Crystal record: Mg5STe4 (Imm2)

This crystal was modelled from Zn5STe4 (Imm2; itself a constructed crystal) by replacing Zn by Mg.

Structure relaxed by r2SCAN in our DFT code. Also run on that structure: the hybrid HSE06 (VASP). Relaxed separately: PBEsol (our DFT code) and the machine-learned potential PET-OMAD-S.

Computing times, on virtual CPUs of a shared AMD EPYC server
Method | k-points | One run
r2SCAN (our DFT code) | 6×6×6 | 3.4 min on 1 CPU
PBEsol (our DFT code) | 6×6×6 | 1.8 min on 1 CPU
MS2 (VASP) | 6×6×6 | not given
SCAN+rVV10 (VASP) | 6×6×6 | not given
HSE06 (VASP) | 4×4×4 | not given
revPBE0 (VASP) | 4×4×4 | not given
PET-OMAD-S | n/a | under 1 s on 1 CPU
One run is the wall time to compute the 10-atom cell from scratch, at fixed geometry with those k-points, plus any analysis of its bands, orbitals and charges, which differs between methods. Semilocal runs correct the energies, forces and stresses of HSE06 (VASP) for a coarse k-mesh, and a single run's time leaves them out.

Spin-orbit coupling is left out of the properties listed below, though the crystal holds Te. The formation energy's elemental references include the S8 molecule. The HSE06 k-mesh is coarse, which can put its gap about 0.05 eV off.

The crystal is orthorhombic, Imm2 (No. 44), with a = 4.453 Å, b = 22.417 Å, c = 6.254 Å. Its sites are S 2b (0, 1/2, 0.291); Mg 2a (0, 0, 0.993), 4d (0, 0.2000, 0.053), 4d (0, 0.4116, 0.054); Te 4d (0, 0.0942, 0.287), 4d (0, 0.3050, 0.289).

Property | r2SCAN | HSE06 | PBEsol | PET-OMAD-S
Band gap (eV) | 2.62 | 2.83 | 1.93 | n/a
Formation energy (eV/atom) | −1.156 | n/a | −0.924 | −0.927
Volume per atom (Å³) | 31.22 | n/a | 30.83 | 30.80
Mean static permittivity | 7.3 | n/a | 8.0 | n/a
Bulk modulus (GPa) | n/a | n/a | 39 | 38
Harmonic-mean electron mass (m_e) | 0.248 | n/a | 0.197 | n/a
Harmonic-mean hole mass (m_e) | 0.62 | n/a | 0.59 | n/a
Long-wavelength refractive index | 2.20 | n/a | 2.34 | n/a
Shear modulus (GPa) | n/a | n/a | 13 | 13

In r2SCAN the gap is indirect; the valence edge is mainly Te p; the conduction edge is mainly Mg s. revPBE0 typically makes a semiconductor's gap 0.6 eV too wide. The hybrid revPBE0 in the program VASP disagrees on the band gap, giving 3.58 eV.

At 0 K, r2SCAN finds no imaginary vibration at the zone centre.